Relaxed structures: Re3Lu on amorphous Al2O3

The learned potential PET-MAD made the oxide and the electrode by melting and quenching. DFT then relaxed the atoms toward forces of 0.1 eV/Å.

A periodic stack of oxide and electrode (Al58Lu17O87Re49), relaxed in r2SCAN:
211
Lattice="10.5 0 0 0 10.5 0 0 0 26.6743" pbc="T T T"
O 7.63 8.273 0.129
Al 10.121 3.13 0.565
O 2.024 5.712 0.606
O 7.042 5.523 0.731
Al 0.413 6.214 0.822
O 4.485 1.464 1.162
O 4.26 4.493 1.244
O 3.266 9.34 1.202
O 9.33 1.681 1.387
O 1.401 2.818 1.371
O 10.094 4.727 1.532
O 6.736 0.049 1.638
Al 10.147 0.08 1.594
O 6.695 3.079 1.562
Al 7.591 1.559 1.84
Al 4.924 10.183 1.796
Al 7.378 8.847 1.871
Al 4.964 3.009 1.981
Al 3.011 5.55 2.01
O 0.519 7.644 1.959
O 1.262 0.102 2.16
O 5.633 8.494 2.245
Al 2.068 8.515 2.338
O 9.067 9.444 2.422
Al 7.04 5.808 2.503
O 3.231 7.179 2.649
O 7.993 7.28 2.664
Al 1.52 3.142 3.091
Al 9.61 4.604 3.245
Al 9.628 7.779 3.194
O 4.3 0.148 3.431
Al 2.537 0.347 3.355
O 7.896 4.512 3.358
O 2.245 4.716 3.435
O 5.602 5.949 3.53
Al 4.769 7.526 3.493
O 7.757 1.788 3.627
O 5.171 3.283 3.686
O 10.068 6.094 3.924
O 10.475 3.247 3.986
O 1.991 9.279 4.037
O 2.315 1.925 4.08
Al 6.892 3.244 4.13
O 10.043 0.51 4.846
O 10.057 8.258 4.892
O 4.971 8.55 4.938
Al 8.2 0.827 5.099
Al 5.037 4.92 5.144
Al 5.013 10.33 5.094
O 3.655 6.387 5.16
Al 0.618 9.599 5.174
Al 2.365 5.24 5.264
O 6.63 0.268 5.452
Al 10.363 2.182 5.483
Al 10.083 6.591 5.64
O 3.512 3.92 5.73
O 6.555 3.971 5.681
Al 2.899 2.254 5.818
O 3.734 0.686 6.111
O 8.738 2.196 6.168
O 1.055 5.827 6.27
Al 4.589 7.446 6.292
O 5.716 6.125 6.417
O 8.557 6.265 6.391
O 1.251 2.492 6.505
O 1.383 9.862 6.696
Al 7.16 5.178 6.925
O 4.017 8.618 7.442
Al 2.979 10.105 7.589
Lu 7.628 2.084 8.146
Re 10.385 9.685 8.186
Lu 8.425 7.394 8.29
Lu 0.827 3.03 8.745
Re 1.384 6.128 8.706
Re 5.309 8.652 9.162
Re 7.462 9.946 9.17
Re 7.593 4.824 9.472
Re 3.533 5.21 9.671
Re 1.993 0.306 9.935
Re 0.407 8.128 9.863
Re 4.629 0.638 9.954
Re 9.593 0.486 10.053
Re 5.954 3.306 10.416
Re 10.082 5.581 10.419
Re 5.752 6.441 10.358
Re 3.401 2.746 10.524
Re 9.04 3.101 10.821
Re 7.167 1.02 11.185
Lu 2.985 7.652 11.184
Re 1.756 4.76 11.251
Lu 8.168 8.411 11.436
Re 0.805 1.965 11.542
Re 5.375 9.314 11.589
Re 0.64 9.637 11.939
Re 7.793 5.403 12.049
Re 3.106 0.102 12.349
Re 4.862 4.659 12.259
Re 5.1 1.808 12.52
Re 0.069 7.036 12.548
Re 9.18 0.988 12.781
Re 2.689 2.93 12.998
Re 7.428 3.018 12.985
Re 5.728 7.178 12.954
Lu 10.33 4.234 13.429
Lu 2.72 5.973 13.944
Re 8.21 6.827 14.101
Re 1.711 8.657 14.135
Re 9.621 9.123 14.088
Lu 6.792 10.143 14.131
Re 4.171 8.882 14.159
Lu 0.97 0.975 14.441
Re 6.415 5.016 14.451
Re 3.828 1.164 14.85
Re 4.201 3.716 14.88
Re 8.879 2.76 15.164
Re 0.131 6.787 15.355
Re 6.029 7.521 15.703
Re 9.06 0.384 15.767
Re 1.822 3.171 15.831
Lu 6.353 2.308 16.032
Re 2.736 7.934 16.336
Re 8.45 8.027 16.255
Re 10.307 4.471 16.477
Re 4.605 9.881 16.483
Re 4.891 5.424 16.596
Re 0.566 9.425 16.645
Re 2.43 5.448 16.805
Re 2.372 0.455 17.168
Lu 7.608 5.318 17.485
Lu 7.27 10.008 17.764
Lu 3.8 2.878 17.942
Lu 0.05 2.013 17.958
Lu 0.092 6.92 18.183
Lu 5.06 7.655 18.485
Al 4.126 10.329 18.93
Al 3.014 5.511 19.251
Lu 1.411 9.468 19.595
O 7.42 4.777 19.748
O 3.198 3.82 19.819
Al 9.069 4.026 19.894
O 7.652 10.015 19.9
O 6.732 7.38 20.047
O 3.611 8.853 19.993
O 0.513 2.806 20.268
O 4.403 6.255 20.277
O 9.824 7.893 20.289
O 8.644 2.285 20.368
O 1.79 6.678 20.374
Al 8.087 8.404 20.483
Al 6.213 5.783 20.584
Al 7.492 0.998 20.888
Al 2.127 3.045 20.915
O 0.845 0.348 21.104
O 9.898 5.157 21.205
Al 3.221 7.557 21.222
Al 0.23 6.757 21.286
Al 10.078 1.594 21.395
O 5.961 1.462 21.463
O 2.874 1.812 21.907
O 8.783 0.437 22.064
O 2.051 8.757 22.056
O 1.899 4.33 22.235
Al 2.22 0.14 22.342
O 7.865 8.305 22.295
O 6.449 5.662 22.434
Al 4.593 1.736 22.505
Al 0.175 4.298 22.557
O 3.559 6.655 22.725
O 4.662 3.697 22.791
O 10.268 2.639 22.853
O 3.96 10.427 22.903
Al 3.357 4.898 23.023
O 0.311 7.034 23.082
Al 6.768 7.252 23.212
Al 8.499 9.713 23.274
Al 6.234 4.135 23.528
Al 1.214 8.552 23.638
O 7.623 3.057 23.705
O 1.034 10.349 23.777
O 5.364 8.138 23.856
Al 5.234 9.973 24.038
O 9.904 4.806 24.06
O 7.023 10.206 24.086
O 5.37 1.543 24.153
Al 9.574 6.511 24.397
O 9.519 8.71 24.364
Al 7.249 1.45 24.513
Al 9.357 3.045 24.454
Al 3.909 7.119 24.515
O 7.717 6.661 24.631
O 9.088 1.189 24.725
O 3.28 5.361 24.716
O 2.555 8.334 24.951
Al 0.268 0.649 25.229
O 5.914 4.363 25.316
O 0.507 2.53 25.705
O 4.621 10.245 25.745
O 3.647 2.933 25.893
O 1.995 0.591 26.047
Al 4.923 1.582 25.959
O 4.943 6.676 25.992
O 8.788 3.622 26.147
Al 4.257 4.773 26.058
O 10.055 6.934 26.107
Al 9.242 8.568 26.107
Al 3.002 9.657 26.149
O 6.704 1.921 26.155
Al 6.713 6.792 26.197
Al 2.135 2.287 26.501
Al 7.093 3.759 26.587
O 10.157 9.985 26.583

A periodic stack of oxide and electrode (Al58Lu17O87Re49), relaxed in r2SCAN:
211
Lattice="10.5 0 0 0 10.5 0 0 0 27.3714" pbc="T T T"
Al 2.606 5.733 0.302
O 5.979 3.141 0.383
Al 0.188 0.378 0.603
O 3.324 3.974 0.551
O 8.733 4.454 0.636
O 6.006 5.604 0.576
O 3.821 1.156 0.702
Al 5.583 1.475 0.725
Al 2.616 2.433 0.91
O 1.526 9.736 0.895
Al 3.309 9.929 0.943
O 0.852 5.611 1.059
Al 0.746 7.523 1.133
O 9.421 7.643 1.095
Al 7.029 4.329 1.238
Al 5.489 7.251 1.226
O 3.774 6.71 1.423
O 4.682 9.224 1.777
Al 9.902 5.043 1.881
O 10.036 1.05 2.131
O 7.643 9.484 2.287
O 6.03 1.122 2.384
O 2.151 2.323 2.597
O 6.405 7.256 2.728
O 1.569 7.529 2.715
Al 5.967 9.84 2.83
O 7.178 3.832 2.91
Al 8.345 7.802 2.92
O 8.851 5.963 3.025
Al 8.872 0.012 3.095
O 10.412 3.826 3.084
Al 3.13 6.68 3.147
Al 0.488 2.129 3.22
O 2.966 5.006 3.306
O 9.837 9 3.304
Al 6.53 2.332 3.703
Al 3.059 3.41 3.786
O 7.931 1.133 4.137
O 4.64 2.617 4.109
Al 0.608 8.033 4.149
Al 7.92 4.881 4.266
Al 6.079 7.4 4.543
O 5.646 9.285 4.464
O 3.952 7.326 4.646
O 7.852 7.913 4.64
O 0.462 1.164 4.691
Al 0.403 4.688 4.678
O 1.789 9.212 4.818
O 1.67 3.453 4.992
O 0.714 6.384 4.957
O 6.55 5.678 5.136
O 7.023 3.072 5.368
O 9.278 4.521 5.398
Al 0.338 10.122 5.648
O 10.213 8.469 5.738
Al 4.714 2.26 5.849
Al 2.904 8.284 5.834
O 5.907 0.931 6.113
Al 7.723 1.391 6.056
Al 1.317 2.062 6.096
Al 8.419 8.59 6.197
Al 5.532 9.708 6.199
O 3.105 1.697 6.327
O 8.907 10.45 6.292
O 4.754 3.821 6.617
Al 6.438 4.459 6.558
Al 0.186 6.947 6.747
O 3.845 9.525 6.715
O 6.65 8.521 6.823
O 1.17 0.326 7.044
O 10.439 2.642 7.035
O 1.842 7.672 7.173
Al 9.41 4.131 7.258
O 8.962 7.313 7.359
O 0.247 5.339 7.546
Al 2.981 0.425 7.617
Lu 10.036 1.042 8.476
Lu 7.24 7.172 8.606
Lu 4.522 3.56 8.726
Re 7.404 4.051 9.001
Lu 2.057 8.492 9.22
Re 7.318 1.595 9.329
Lu 0.49 5.318 9.702
Re 5.218 0.132 9.944
Re 2.933 1.044 10.069
Re 7.54 9.691 10.385
Re 9.163 3.121 10.717
Re 4.98 8.216 10.695
Re 1.022 2.507 10.825
Re 9.449 7.711 10.819
Re 5.508 5.657 10.902
Re 2.957 4.043 11.08
Re 8.14 5.42 11.119
Re 2.959 6.564 11.178
Re 0.507 10.453 11.207
Lu 5.567 2.621 11.55
Re 3.124 9.686 11.697
Re 8.067 1.131 11.906
Re 7.043 7.685 12.004
Re 1.071 7.901 12.109
Re 6.02 10.077 12.625
Re 9.123 9.385 12.777
Re 2.449 2.411 13.143
Re 10.268 1.671 13.216
Re 8.29 3.572 13.167
Lu 0.687 4.789 13.189
Re 3.965 4.937 13.196
Re 6.445 5.439 13.308
Re 9.042 6.564 13.506
Lu 4.103 7.862 13.745
Re 1.31 10.09 13.65
Re 3.673 0.447 13.937
Re 7.702 0.766 14.431
Lu 5.735 2.787 14.714
Re 0.467 7.743 14.691
Lu 7.367 8.118 15.051
Re 2.883 3.846 15.184
Re 9.363 2.886 15.414
Re 9.811 10.291 15.365
Re 1.439 1.557 15.552
Re 7.975 5.039 15.558
Re 2.329 6.301 15.647
Re 5.513 10.318 15.631
Re 5.181 5.51 15.658
Re 9.9 6.274 16.427
Re 3.702 1.369 16.574
Re 0.802 4.042 16.598
Re 4.391 7.595 16.572
Lu 2.002 9.36 16.673
Re 7.584 1.82 16.927
Re 9.399 8.615 17.174
Re 9.953 1.157 17.395
Re 4.031 3.695 17.411
Re 6.521 3.99 17.553
Re 7.316 9.858 17.602
Re 4.947 9.51 17.989
Lu 6.89 6.827 18.159
Lu 9.208 3.883 18.551
Lu 2.359 5.911 18.666
Lu 5.354 1.543 18.935
Lu 1.571 2.362 18.865
Al 9.861 9.978 19.341
Al 5.346 4.184 19.888
O 10.388 3.155 20.195
O 3.075 7.619 20.151
O 6.452 7.163 20.453
O 0.434 9.056 20.55
Lu 6.614 9.46 20.598
O 1.722 5.145 20.696
O 8.675 9.903 20.725
O 5.435 2.591 20.844
Al 4.635 7.152 20.863
O 4.418 5.34 21.001
Al 1.978 8.562 21.15
O 9.297 6.844 21.377
Al 0.342 5.917 21.483
Al 9.505 8.683 21.67
Al 3.02 4.437 21.836
Al 0.165 2.992 21.888
Al 7.535 6.732 21.853
O 4.835 8.528 22.011
O 1.962 2.865 22.127
O 1.325 7.238 22.196
O 6.71 0.457 22.389
Al 5.456 2.038 22.527
O 2.317 9.701 22.532
O 7.694 8.368 22.581
O 9.66 1.873 22.742
O 10.381 4.639 22.68
O 6.953 5.516 22.853
O 4.226 3.389 23.025
O 4.187 0.842 23.24
Al 8.077 1.448 23.171
O 10.113 9.181 23.272
Al 4.031 9.446 23.295
O 2.839 5.36 23.428
Al 2.917 2.099 23.477
O 6.9 2.73 23.456
Al 6.982 9.587 23.614
Al 2.022 6.84 23.731
Al 1.031 10.161 23.689
Al 6.914 4.385 24.126
O 1.435 1.248 24.284
Al 10.103 5.026 24.359
O 3.084 8.082 24.388
O 8.016 0.228 24.537
Al 3.842 4.465 24.617
O 0.39 6.619 24.56
O 5.528 9.308 24.551
Al 10.083 8.227 24.801
O 8.464 4.7 25.02
O 2.883 3.017 25.103
O 5.541 4.344 25.257
O 0.955 9.298 25.316
Al 1.306 2.452 25.606
O 0.236 3.871 25.593
O 8.634 8.065 25.65
Al 2.418 8.529 25.973
O 3.587 5.536 26.133
Al 8.053 0.648 26.253
Al 5.534 9.367 26.319
O 8.711 2.167 26.442
Al 9.109 3.782 26.412
O 3.794 9.358 26.677
O 6.345 0.41 26.848
Al 4.916 4.517 26.989
O 1.807 7.343 27.073
O 1.194 1.811 27.278
O 6.49 8.234 27.327
Al 8.357 8.453 27.314
O 9.164 10.152 27.253

A periodic stack of oxide and electrode (Al58Lu17O87Re49), relaxed in r2SCAN:
211
Lattice="10.5 0 0 0 10.5 0 0 0 26.9584" pbc="T T T"
O 4.193 5.061 0
O 7.101 3.734 0.139
O 10.414 7.053 0.228
O 6.143 10.093 0.222
Al 5.402 3.8 0.343
Al 6.063 8.389 0.481
O 0.601 1.33 0.671
Al 0.833 3.104 0.913
Al 2.662 5.037 0.948
O 7.815 7.989 0.896
Al 5.905 1.043 1.053
O 4.524 8.182 1.31
O 0.638 9.201 1.299
Al 8.092 3.277 1.47
O 2.474 3.364 1.643
O 9.843 3.597 1.748
O 7.498 1.568 1.885
O 1.87 6.224 1.993
Al 0.518 7.486 1.984
Al 0.852 0.233 2.13
O 5.088 3.902 2.147
O 4.795 1.245 2.457
O 6.24 6.749 2.647
Al 3.768 2.763 2.698
O 7.76 4.466 2.72
O 9.468 6.647 2.684
Al 7.883 7.518 2.697
O 2.336 0.527 2.933
Al 4.653 7.598 2.925
Al 6.133 5.013 3.058
Al 8.176 0.494 3.154
O 9.946 0.483 3.176
Al 9.56 4.874 3.255
O 7.632 9.283 3.292
Al 3.912 0.097 3.482
O 3.783 6.331 3.782
O 1.097 7.729 3.836
O 0.784 4.702 3.908
Al 1.966 6.102 3.871
O 4.51 9.006 4.047
O 3.333 3.331 4.305
O 5.874 5.085 4.777
O 7.708 7.18 4.832
O 8.134 0.993 4.915
Al 10.05 0.637 5.007
O 4.075 0.896 5.046
O 8.8 4.641 4.955
O 0.125 2.35 5.113
Al 7.78 8.899 5.067
Al 1.606 3.617 5.28
Al 0.557 8.577 5.298
O 9.449 9.317 5.364
Al 7.41 5.588 5.548
Al 4.277 5.729 5.539
O 1.121 10.316 5.505
O 2.417 5.489 5.637
Al 4.202 2.637 5.767
Al 4.717 8.943 5.919
Al 2.612 0.582 6.03
Al 9.568 3.466 5.985
O 6.473 9.581 6.126
O 5.94 2.358 6.265
O 4.708 7.253 6.363
Al 7.141 1.028 6.511
O 2.514 2.303 6.453
O 4.413 4.268 6.741
O 0.462 4.351 6.69
O 1.01 7.611 6.669
O 3.334 9.66 6.788
O 7.141 5.006 7.172
Al 1.399 5.902 7.165
O 8.87 2.679 7.351
Al 6.002 3.65 7.602
Lu 1.799 8.957 8.262
Lu 7.323 9.149 8.44
Re 3.844 4.939 8.711
Lu 10.28 3.651 8.8
Re 8.334 1.235 8.899
Re 4.404 7.207 8.865
Lu 7.188 5.896 9.157
Re 5.777 1.389 9.425
Re 9.882 7.366 9.569
Re 1.737 5.886 9.76
Re 9.825 9.904 10.023
Lu 2.711 2.013 10.178
Re 5.276 3.644 10.261
Re 4.448 10.107 10.57
Re 2.759 7.966 10.653
Re 5.791 8.009 10.682
Re 9.485 5.231 10.907
Re 7.371 0.062 11.03
Re 7.704 3.472 10.991
Re 9.672 1.892 11.195
Re 8.305 8.088 11.315
Re 1.473 10.127 11.341
Re 1.165 4.133 11.475
Lu 4.209 5.832 11.95
Re 5.413 1.666 11.959
Re 7.118 6.031 12.327
Lu 0.42 7.479 12.475
Re 1.033 1.93 12.845
Re 3.382 0.549 12.939
Re 3.579 3.17 12.997
Re 9.32 9.998 12.972
Re 3.072 8.393 13.102
Re 7.759 1.545 13.157
Re 6.251 3.85 13.32
Lu 5.956 9.227 13.29
Lu 9.253 4.376 13.585
Re 1.181 10.074 14.035
Re 8.39 7.686 14.127
Lu 1.779 5.096 14.167
Re 9.92 1.571 14.899
Lu 5.265 1.56 15.024
Re 6.56 5.949 14.979
Re 2.194 2.058 15.132
Re 4.44 4.481 15.195
Re 4.1 7.083 15.169
Re 7.652 3.115 15.445
Re 3.509 9.86 15.371
Re 7.593 10.498 15.436
Re 10.062 6.438 15.637
Re 1.603 7.977 15.557
Re 9.76 9.401 15.748
Re 0.171 3.64 16.08
Re 5.862 8.738 16.162
Re 1.206 0.171 16.701
Re 8.014 7.61 16.721
Re 2.377 5.969 16.884
Re 2.93 3.511 16.958
Re 8.135 5.013 16.955
Re 3.601 1.026 17.381
Lu 8.99 1.523 17.682
Lu 5.885 2.911 17.877
Lu 5.359 6.376 17.877
Re 5.703 10.45 17.907
Lu 3.131 8.727 18.007
Lu 10.376 7.864 18.36
Lu 0.433 4.35 18.781
Al 2.622 6.404 19.508
Al 7.981 4.124 19.559
O 9.42 2.883 19.735
O 4.246 7.457 19.692
O 1.649 7.972 19.766
O 6.501 3.008 20.014
O 5.962 9.797 19.964
Al 6.743 0.91 20.276
O 1.879 5.005 20.306
O 9.168 8.183 20.487
O 1.365 2.266 20.709
Al 9.392 6.414 20.679
Al 4.69 8.884 20.73
O 3.196 9.993 20.795
O 8.444 0.679 20.903
O 0.311 10.412 20.869
Al 10.133 1.72 20.954
O 8.016 5.303 21.006
Al 1.604 9.207 20.976
Al 2.749 1.175 21.236
O 3.743 2.667 21.158
Al 2.292 3.688 21.292
Al 9.249 9.672 21.375
Al 5.443 3.095 21.569
O 5.809 1.195 21.829
O 5.338 4.936 21.772
O 2.921 6.44 22.183
O 10.193 6.413 22.316
O 4.931 8.322 22.408
O 7.13 3.196 22.524
Al 7.067 4.982 22.476
O 1.351 8.608 22.613
O 10.112 2.322 22.711
Al 4.607 6.324 22.7
Al 1.387 6.84 22.838
O 2.002 0.743 22.87
O 2.05 3.689 23.056
O 9.477 9.758 23.19
Al 8.583 2.812 23.419
O 6.482 6.377 23.409
Al 6.02 1.612 23.54
O 4.942 2.988 23.604
Al 0.791 9.979 23.67
Al 1.307 2.141 23.777
O 8.668 4.555 23.855
Al 9.601 6 23.941
Al 5.128 9.268 23.928
Al 3.512 3.805 24.116
O 7.721 1.36 24.218
O 4.06 5.508 24.344
O 6.904 9.074 24.34
O 4.898 0.459 24.42
O 0.789 6.189 24.468
Al 8.355 10.195 24.523
Al 7.016 7.32 24.734
O 0.41 0.986 24.827
O 4.078 8.305 24.966
O 2.74 2.496 25.095
O 8.721 7.121 25.086
O 1.143 9.102 25.241
Al 3.827 1.219 25.723
Al 4.252 6.53 25.794
Al 2.723 8.801 25.989
O 5.959 7.1 26.129
O 9.238 9.771 26.05
Al 1.045 6.217 26.179
Al 0.535 0.009 26.326
O 2.601 7.02 26.446
O 2.84 10.48 26.475
Al 9.111 8.076 26.636
O 1.263 4.571 26.82
O 4.936 2.113 26.874

A periodic stack of oxide and electrode (Al58Lu17O87Re49), relaxed in r2SCAN:
211
Lattice="10.5 0 0 0 10.5 0 0 0 28.3621" pbc="T T T"
O 4.484 2.91 0.1
O 7.89 9.799 0.091
Al 3.664 1.325 0.213
O 5.625 7.583 0.452
O 1.211 9.809 0.642
Al 9.807 9.786 0.649
O 4.872 10.389 0.571
Al 6.064 3.284 0.733
Al 9.276 5.473 0.676
Al 2.189 5.705 0.715
O 8.636 3.732 0.787
Al 4.125 8.671 0.806
Al 6.582 0.006 1.015
O 6.951 1.77 0.985
O 9.802 1.001 1.06
O 0.457 5.307 1.273
O 2.796 7.254 1.322
O 8.168 6.599 1.436
Al 1.201 1.01 1.466
Al 8.637 2.153 1.734
O 5.712 4.824 1.712
Al 6.426 6.485 1.683
O 3.047 1.347 2.01
O 2.704 4.567 2.033
O 9.648 8.723 2.012
O 0.564 2.521 2.604
O 4.116 8.918 2.633
O 6.859 9.586 2.565
Al 1.076 4.196 2.651
Al 4.261 4.809 2.792
Al 8.132 8.205 2.814
Al 3.093 7.544 3.054
O 0.896 0.004 3.21
O 8.027 2.101 3.326
O 6.713 7.15 3.352
Al 0.221 8.888 3.415
Al 3.728 1.824 3.56
O 4.18 6.31 3.649
Al 5.405 9.556 3.707
O 5.185 0.837 3.912
O 4.534 3.449 3.852
O 1.544 7.72 3.916
Al 0.797 1.506 4.102
O 1.052 4.632 4.34
O 9.198 8.325 4.283
Al 6.864 1.479 4.433
O 2.357 2.194 4.663
Al 5.967 7.005 4.994
O 5.104 8.577 5.175
O 7.445 0.1 5.292
O 10.275 1.197 5.443
Al 5.174 3.833 5.518
O 8.802 4.292 5.571
O 6.506 2.718 5.68
Al 10.367 4.86 5.692
Al 1.531 7.179 5.704
Al 2.309 3.837 5.757
O 5.726 5.452 5.786
O 10.346 6.637 6.007
Al 8.982 7.801 5.966
Al 8.854 0.365 6.194
O 2.302 5.69 6.307
O 7.379 7.188 6.268
O 1.924 8.771 6.349
Al 7.871 3.352 6.646
O 3.851 3.493 6.582
O 0.774 3.559 6.622
O 9.557 9.305 6.758
Al 0.101 2.022 7.065
O 8.805 1.914 7.251
Lu 4 8.997 7.256
Al 6.491 6.059 7.523
Al 0.693 9.373 7.599
O 0.934 0.666 7.747
O 7.263 4.417 7.926
Re 2.437 5.789 8.391
Lu 4.575 3.745 8.837
Re 4.521 6.867 9.058
Re 1.829 7.916 9.489
Lu 1.569 0.542 9.797
Re 4.448 0.641 9.876
Lu 6.893 9.306 9.927
Lu 8.415 4.116 9.967
Re 1.536 3.947 10.151
Re 0.391 6.12 10.391
Re 9.933 8.919 10.376
Re 8.972 0.851 10.712
Re 3.944 8.794 10.655
Re 6.464 1.777 10.838
Re 6.175 6.378 10.821
Re 8.586 6.952 11.022
Re 3.501 2.492 11.284
Lu 3.328 5.661 11.574
Re 0.383 2.204 11.714
Re 6.095 4.076 11.702
Re 1.584 8.375 12.042
Re 5.047 0.067 12.296
Re 10.249 10.205 12.599
Re 2.321 0.323 12.656
Lu 0.164 4.809 12.827
Re 7.538 0.453 12.882
Re 6.876 8.249 12.871
Re 8.252 2.854 13
Re 9.79 7.706 13.042
Re 7.749 5.51 13.18
Re 3.838 8.46 13.407
Re 2.454 2.842 13.51
Re 5.367 6.297 13.625
Lu 5.302 2.523 13.849
Re 1.878 6.866 14.236
Re 3.409 5.024 14.547
Re 5.88 9.869 14.724
Re 3.474 0.467 14.819
Lu 0.151 1.73 14.76
Re 8.652 9.524 14.836
Re 8.768 4.204 15.167
Re 9.949 6.629 15.267
Re 7.698 1.531 15.405
Re 7.274 7.274 15.365
Lu 1.246 9.198 15.383
Re 0.874 4.386 15.653
Re 4.591 7.647 15.775
Re 3.17 2.939 16.092
Lu 6.001 4.523 16.319
Re 5.164 1.455 16.692
Re 9.235 8.272 17.128
Re 4.064 9.675 17.075
Re 6.941 9.862 17.054
Lu 2.59 6.017 17.189
Re 9.198 2.757 17.285
Re 10.174 0.455 17.397
Re 2.16 0.821 17.361
Re 1.104 3.265 17.823
Lu 9.177 5.544 17.948
Re 7.16 1.678 18.095
Lu 6.101 7.494 18.245
Lu 1.258 8.86 18.729
Lu 4.037 3.216 18.933
Re 8.498 9.804 18.885
Lu 0.625 1.424 20.099
O 9.644 5.896 20.065
Al 0.501 4.605 20.164
Al 9.397 7.67 20.3
O 0.539 8.417 20.819
O 1.753 5.508 20.96
O 4.179 3.806 21.136
O 0.108 3.197 21.295
O 9.426 0.765 21.505
O 2.329 1.226 21.687
O 6.532 5.875 21.943
O 8.509 8.119 21.987
Al 3.06 2.804 22.086
Al 4.956 5.06 22.136
Al 9.398 2.382 22.258
Al 8.971 9.832 22.417
Al 1.145 8.452 22.451
O 8.065 3.37 22.565
Al 2.194 5.671 22.571
O 2.842 9.059 22.559
O 3.871 6.355 22.708
Al 7.2 7.282 22.834
Al 3.319 0.284 22.877
Al 7.277 4.702 23.142
O 2.34 3.965 23.216
O 4.051 1.91 23.295
O 1.234 6.931 23.377
O 5.877 8.303 23.413
O 0.02 9.514 23.378
O 5.652 4.1 23.545
Al 4.066 8.014 23.495
O 7.716 10.338 23.574
O 9.681 1.96 24.004
O 7.793 6.094 24.139
O 4.344 10.126 24.222
Al 5.23 2.6 24.428
Al 6.141 9.93 24.389
Al 8.234 1.218 24.881
O 6.428 1.402 24.944
Al 2.593 3.811 24.974
O 10.184 5.008 25.056
Al 0.855 6.439 25.125
Al 10.329 9.375 25.138
Al 10.172 3.228 25.17
O 2.396 5.503 25.213
O 9.953 7.615 25.217
O 3.477 7.974 25.159
O 1.356 2.655 25.599
O 4.179 3.413 25.661
Al 8.777 6.32 25.656
O 8.885 10.255 25.772
Al 3.96 9.566 26.031
O 5.761 9.177 26.126
O 1.229 10.048 26.059
O 8.764 2.682 26.162
Al 3.198 6.637 26.398
O 4.993 6.151 26.483
O 7.654 7.496 26.544
Al 1.845 1.191 26.583
O 3.544 0.704 26.703
O 1.463 7.126 26.802
Al 5.948 7.539 26.958
Al 8.383 9.038 26.979
Al 4.641 4.362 27.143
O 8.95 5.376 27.264
Al 8.175 3.782 27.37
O 6.453 4.036 27.507
O 3.329 8.654 27.544
Al 1.38 8.787 27.527
O 10.012 8.744 27.579
O 3.138 5.231 27.714
O 1.84 1.719 28.251
